Relaxed crystal structures

AgC3N4H2 (Pna21), relaxed in r2SCAN:
{"group": "Pna2_1", "cell": {"a": 12.755, "b": 3.697, "c": 19.781}, "sites": [["Ag", "4a", 0.1426, 0.1747, 0], ["Ag", "4a", 0.1532, 0.7899, 0.3913], ["C", "4a", 0.1364, 0.6292, 0.6736], ["C", "4a", 0.1399, 0.3817, 0.7892], ["C", "4a", 0.1582, 0.9685, 0.1526], ["C", "4a", 0.1864, 0.6999, 0.613], ["C", "4a", 0.2013, 0.8953, 0.2153], ["C", "4a", 0.1929, 0.4714, 0.7263], ["N", "4a", 0.0116, 0.6836, 0.0325], ["N", "4a", 0.0179, 0.269, 0.8587], ["N", "4a", 0.0355, 0.3634, 0.7952], ["N", "4a", 0.0651, 0.2984, 0.5001], ["N", "4a", 0.1082, 0.2316, 0.891], ["N", "4a", 0.1439, 0.2815, 0.4684], ["N", "4a", 0.1863, 0.2999, 0.8481], ["N", "4a", 0.2128, 0.1172, 0.1018], ["H", "4a", 0.0545, 0.6949, 0.6799], ["H", "4a", 0.0778, 0.8975, 0.1413], ["H", "4a", 0.1449, 0.8249, 0.5716], ["H", "4a", 0.1526, 0.7711, 0.2537]]}

(CH8N5)(C4N5) (P21), relaxed in r2SCAN:
{"group": "P2_1", "cell": {"a": 3.742, "b": 15.883, "c": 8.397, "beta": 104.45}, "sites": [["C", "2a", 0.0068, 0, 0.0622], ["C", "2a", 0.1137, 0.3185, 0.1023], ["C", "2a", 0.1461, 0.2161, 0.5931], ["C", "2a", 0.2076, 0.476, 0.0936], ["C", "2a", 0.2628, 0.3963, 0.1665], ["H", "2a", 0.0284, 0.8922, 0.3216], ["H", "2a", 0.1195, 0.0922, 0.5269], ["H", "2a", 0.1265, 0.664, 0.7433], ["H", "2a", 0.1856, 0.8017, 0.5566], ["H", "2a", 0.2787, 0.4028, 0.5707], ["H", "2a", 0.4445, 0.6183, 0.67], ["H", "2a", 0.4923, 0.2554, 0.8015], ["H", "2a", 0.4921, 0.1458, 0.7706], ["N", "2a", 0.0154, 0.7556, 0.9535], ["N", "2a", 0.0009, 0.1499, 0.5003], ["N", "2a", 0.028, 0.2933, 0.5438], ["N", "2a", 0.1774, 0.3621, 0.6422], ["N", "2a", 0.1828, 0.0186, 0.1913], ["N", "2a", 0.2555, 0.6655, 0.65], ["N", "2a", 0.4059, 0.5309, 0.2032], ["N", "2a", 0.4055, 0.2048, 0.7302], ["N", "2a", 0.4277, 0.9875, 0.6649], ["N", "2a", 0.4922, 0.406, 0.3175]]}

(CH8N5)(C4N5) (P21), relaxed in PBEsol:
{"group": "P2_1", "cell": {"a": 4.103, "b": 15.371, "c": 8.482, "beta": 108.21}, "sites": [["C", "2a", -0.0011, 0, 0.0737], ["C", "2a", 0.103, 0.3172, 0.1168], ["C", "2a", 0.1575, 0.2219, 0.5935], ["C", "2a", 0.2139, 0.4779, 0.0863], ["C", "2a", 0.2621, 0.3979, 0.1703], ["H", "2a", -0.0429, 0.9129, 0.3362], ["H", "2a", 0.1153, 0.0921, 0.5339], ["H", "2a", 0.1851, 0.6634, 0.743], ["H", "2a", 0.1747, 0.8107, 0.5572], ["H", "2a", 0.3317, 0.4067, 0.5629], ["H", "2a", 0.4559, 0.6223, 0.6515], ["H", "2a", 0.5164, 0.2671, 0.7935], ["H", "2a", 0.5028, 0.1506, 0.7779], ["N", "2a", 0.0356, 0.7517, 0.9302], ["N", "2a", 0.0033, 0.1528, 0.5042], ["N", "2a", 0.0424, 0.3019, 0.5432], ["N", "2a", 0.2148, 0.3725, 0.6346], ["N", "2a", 0.1714, 0.0176, 0.2073], ["N", "2a", 0.2677, 0.6679, 0.6405], ["N", "2a", 0.4232, 0.5358, 0.1896], ["N", "2a", 0.4259, 0.2119, 0.7281], ["N", "2a", 0.4118, 0.9941, 0.6725], ["N", "2a", 0.4982, 0.4108, 0.3208]]}

(CH7N4)2(C3H2N8) (P21), relaxed in r2SCAN:
{"group": "P2_1", "cell": {"a": 4.546, "b": 17.692, "c": 8.282, "beta": 94.44}, "sites": [["C", "2a", 0.103, 0, 0.3889], ["C", "2a", 0.1329, 0.8113, 0.8095], ["C", "2a", 0.1714, 0.1255, 0.8956], ["C", "2a", 0.3061, 0.8542, 0.94], ["C", "2a", 0.3303, 0.7751, 0.6963], ["H", "2a", 0.0026, 0.7674, 0.863], ["H", "2a", -0.013, 0.7351, 0.3664], ["H", "2a", 0.0193, 0.3499, 0.2567], ["H", "2a", 0.0652, 0.0155, 0.864], ["H", "2a", 0.0871, 0.5974, 0.7016], ["H", "2a", 0.0834, 0.4005, 0.6823], ["H", "2a", 0.1442, 0.5801, 0.2613], ["H", "2a", 0.2234, 0.892, 0.4589], ["H", "2a", 0.2307, 0.5142, 0.7872], ["H", "2a", 0.2617, 0.2381, 0.8902], ["H", "2a", 0.2532, 0.7463, 0.2417], ["H", "2a", 0.3374, 0.0935, 0.4665], ["H", "2a", 0.3947, 0.9807, 0.6892], ["H", "2a", 0.4181, 0.0572, 0.0459], ["H", "2a", 0.395, 0.4558, 0.4551], ["H", "2a", 0.4648, 0.1519, 0.0894], ["N", "2a", -0.0198, 0.5691, 0.1752], ["N", "2a", 0.0675, 0.9256, 0.3989], ["N", "2a", 0.0727, 0.5408, 0.7147], ["N", "2a", 0.1091, 0.1972, 0.8553], ["N", "2a", 0.0965, 0.7104, 0.2773], ["N", "2a", 0.3118, 0.0362, 0.4811], ["N", "2a", 0.3085, 0.9293, 0.9506], ["N", "2a", 0.3907, 0.1114, 0.0083], ["N", "2a", 0.3773, 0.2583, 0.4887], ["N", "2a", 0.3923, 0.1952, 0.4075], ["N", "2a", 0.3959, 0.3819, 0.8585], ["N", "2a", 0.4234, 0.7038, 0.7104], ["N", "2a", 0.4493, 0.8103, 0.5742], ["N", "2a", 0.4875, 0.8233, 0.0569], ["N", "2a", 0.5063, 1.0004, 0.5959], ["N", "2a", 0.5022, 0.4448, 0.9216]]}
